Relaxed surfaces of Ni2Re3RuO11F (Cm)

Miller indices refer to the conventional cell with roughly a = 6.7 Å, b = 6.7 Å, c = 8.6 Å, beta = 90.3°. A slab's termination, or an adsorbate's site, needn't be the most stable one. Unless it was free, the lattice is the bulk crystal's, which may come from another functional.

A (010) slab with H added as an adsorbate (3 F, 1 H, 6 Ni, 33 O, 9 Re and 3 Ru atoms, net moment 7.5 μB), relaxed in RPBE with the first 34 atoms held:
55
Lattice="6.8399 0 0 -0.0447 8.598 0 0 0 24.1283" pbc="T T F"
O 6.81 1.73 5.853
O 6.745 6.966 5.976
O 0.036 4.329 6.259
Ni 6.816 0.138 6.947
O 4.82 0.131 7.118
O 1.992 0.112 7.159
O 2.04 2.696 7.339
O 4.718 2.721 7.305
O 2.06 5.812 7.3
Re 6.807 2.719 7.356
Ni 3.332 4.227 7.369
F 4.787 5.788 7.384
Re 0.2 5.877 7.353
Ru 3.367 7.359 7.535
Re 3.405 1.301 7.647
O -0.012 4.26 8.638
O 0 7.009 8.811
O 6.807 1.572 8.948
O 3.409 4.323 9.302
O 3.396 1.494 9.454
O 3.366 7.037 9.503
O 5.369 0.039 10.814
O 1.448 0.054 10.814
Re 0.003 1.281 10.814
O 1.475 2.815 10.814
O 5.298 2.807 10.814
Re 3.404 3.099 10.814
Ni 6.784 4.14 10.814
Re 3.596 5.608 10.814
F 1.406 5.665 10.814
O 5.437 5.666 10.814
Ru 6.767 7.251 10.814
Ni 3.363 8.555 10.814
O 3.366 7.037 12.125
O 3.362 1.493 12.195
O 3.42 4.33 12.332
O -0.008 1.62 12.669
O 0.021 6.988 12.827
O 6.775 4.295 13.008
Re 3.434 1.281 14.002
O 4.948 0.136 14.13
Re 0.046 2.76 14.27
O 2.001 2.76 14.258
Ni 3.309 4.276 14.279
Re 0.205 5.903 14.301
Ru 3.379 7.445 14.32
O 1.945 0.184 14.405
O 4.629 2.725 14.411
F 4.748 5.824 14.364
O 2.051 5.861 14.418
Ni 6.814 0.222 14.727
O 0.043 4.366 15.393
O 6.721 7.046 15.621
O 6.75 1.796 15.789
H 3.492 7.625 15.889

A (010) slab with H added as an adsorbate (3 F, 1 H, 6 Ni, 33 O, 9 Re and 3 Ru atoms, net moment 7.1 μB), relaxed in RPBE with the first 34 atoms held:
55
Lattice="6.8399 0 0 -0.0447 8.598 0 0 0 24.1283" pbc="T T F"
O 6.81 1.73 5.853
O 6.745 6.966 5.976
O 0.036 4.329 6.259
Ni 6.816 0.138 6.947
O 4.82 0.131 7.118
O 1.992 0.112 7.159
O 2.04 2.696 7.339
O 4.718 2.721 7.305
O 2.06 5.812 7.3
Re 6.807 2.719 7.356
Ni 3.332 4.227 7.369
F 4.787 5.788 7.384
Re 0.2 5.877 7.353
Ru 3.367 7.359 7.535
Re 3.405 1.301 7.647
O -0.012 4.26 8.638
O 0 7.009 8.811
O 6.807 1.572 8.948
O 3.409 4.323 9.302
O 3.396 1.494 9.454
O 3.366 7.037 9.503
O 5.369 0.039 10.814
O 1.448 0.054 10.814
Re 0.003 1.281 10.814
O 1.475 2.815 10.814
O 5.298 2.807 10.814
Re 3.404 3.099 10.814
Ni 6.784 4.14 10.814
Re 3.596 5.608 10.814
F 1.406 5.665 10.814
O 5.437 5.666 10.814
Ru 6.767 7.251 10.814
Ni 3.363 8.555 10.814
O 3.366 7.037 12.125
O 3.4 1.474 12.219
O 3.431 4.315 12.329
O 6.801 1.58 12.714
O 0.004 7.012 12.778
O 0.024 4.255 13.181
Re 3.4 1.311 14.032
Ru 3.368 7.374 14.128
Ni 3.281 4.229 14.25
F 4.82 5.794 14.196
Re 0.185 5.932 14.197
Re 6.793 2.626 14.315
O 2.042 5.826 14.302
O 2.035 2.667 14.36
O 4.718 2.704 14.392
O 2.053 0.124 14.675
O 4.718 0.14 14.811
Ni 6.674 0.152 15.307
O 0.032 4.331 15.519
O 6.739 6.901 15.691
O 6.807 1.861 15.955
H 6.652 4.361 16.464

A (010) slab with OH added as an adsorbate (3 F, 1 H, 6 Ni, 34 O, 9 Re and 3 Ru atoms, net moment 7.9 μB), relaxed in RPBE with the first 34 atoms held:
56
Lattice="6.8399 0 0 -0.0447 8.598 0 0 0 24.1283" pbc="T T F"
O 6.81 1.73 5.853
O 6.745 6.966 5.976
O 0.036 4.329 6.259
Ni 6.816 0.138 6.947
O 4.82 0.131 7.118
O 1.992 0.112 7.159
O 2.04 2.696 7.339
O 4.718 2.721 7.305
O 2.06 5.812 7.3
Re 6.807 2.719 7.356
Ni 3.332 4.227 7.369
F 4.787 5.788 7.384
Re 0.2 5.877 7.353
Ru 3.367 7.359 7.535
Re 3.405 1.301 7.647
O -0.012 4.26 8.638
O 0 7.009 8.811
O 6.807 1.572 8.948
O 3.409 4.323 9.302
O 3.396 1.494 9.454
O 3.366 7.037 9.503
O 5.369 0.039 10.814
O 1.448 0.054 10.814
Re 0.003 1.281 10.814
O 1.475 2.815 10.814
O 5.298 2.807 10.814
Re 3.404 3.099 10.814
Ni 6.784 4.14 10.814
Re 3.596 5.608 10.814
F 1.406 5.665 10.814
O 5.437 5.666 10.814
Ru 6.767 7.251 10.814
Ni 3.363 8.555 10.814
O 3.366 7.037 12.125
O 3.415 1.542 12.198
O 3.398 4.344 12.32
O 6.786 1.596 12.658
O -0.023 6.988 12.805
O -0.004 4.286 12.973
O 1.879 0.076 13.982
Re 3.374 1.278 14.096
Ru 3.347 7.399 14.062
O 4.877 0.105 14.236
O 2.027 2.73 14.217
Re 6.759 2.748 14.238
O 4.77 2.753 14.25
Ni 3.344 4.226 14.251
O 2.056 5.826 14.331
F 4.742 5.812 14.327
Re 0.203 5.882 14.268
Ni 6.818 0.122 14.576
O 0.015 4.334 15.362
O 6.762 7.008 15.622
O 0.044 1.683 15.693
O 3.289 1.152 16.049
H 2.445 1.444 16.439

A (010) slab (3 F, 6 Ni, 33 O, 9 Re and 3 Ru atoms, net moment 7.4 μB), relaxed in RPBE with the first 34 atoms held:
54
Lattice="6.8399 0 0 -0.0447 8.598 0 0 0 24.1283" pbc="T T F"
O 6.81 1.73 5.853
O 6.745 6.966 5.976
O 0.036 4.329 6.259
Ni 6.816 0.138 6.947
O 4.82 0.131 7.118
O 1.992 0.112 7.159
O 2.04 2.696 7.339
O 4.718 2.721 7.305
O 2.06 5.812 7.3
Re 6.807 2.719 7.356
Ni 3.332 4.227 7.369
F 4.787 5.788 7.384
Re 0.2 5.877 7.353
Ru 3.367 7.359 7.535
Re 3.405 1.301 7.647
O -0.012 4.26 8.638
O 0 7.009 8.811
O 6.807 1.572 8.948
O 3.409 4.323 9.302
O 3.396 1.494 9.454
O 3.366 7.037 9.503
O 5.369 0.039 10.814
O 1.448 0.054 10.814
Re 0.003 1.281 10.814
O 1.475 2.815 10.814
O 5.298 2.807 10.814
Re 3.404 3.099 10.814
Ni 6.784 4.14 10.814
Re 3.596 5.608 10.814
F 1.406 5.665 10.814
O 5.437 5.666 10.814
Ru 6.767 7.251 10.814
Ni 3.363 8.555 10.814
O 3.366 7.037 12.125
O 3.403 1.493 12.174
O 3.401 4.325 12.325
O 6.802 1.573 12.68
O -0.003 7.009 12.817
O 0.006 4.26 12.988
Re 3.391 1.304 13.982
Ru 3.357 7.361 14.093
F 4.783 5.793 14.239
O 2.055 2.693 14.315
O 4.73 2.731 14.298
Re 6.775 2.723 14.27
Ni 3.332 4.23 14.26
O 2.055 5.812 14.33
Re 0.195 5.88 14.275
O 1.977 0.11 14.465
O 4.803 0.139 14.524
Ni 6.806 0.144 14.691
O 0.016 4.333 15.366
O 6.741 6.971 15.652
O 6.818 1.739 15.776
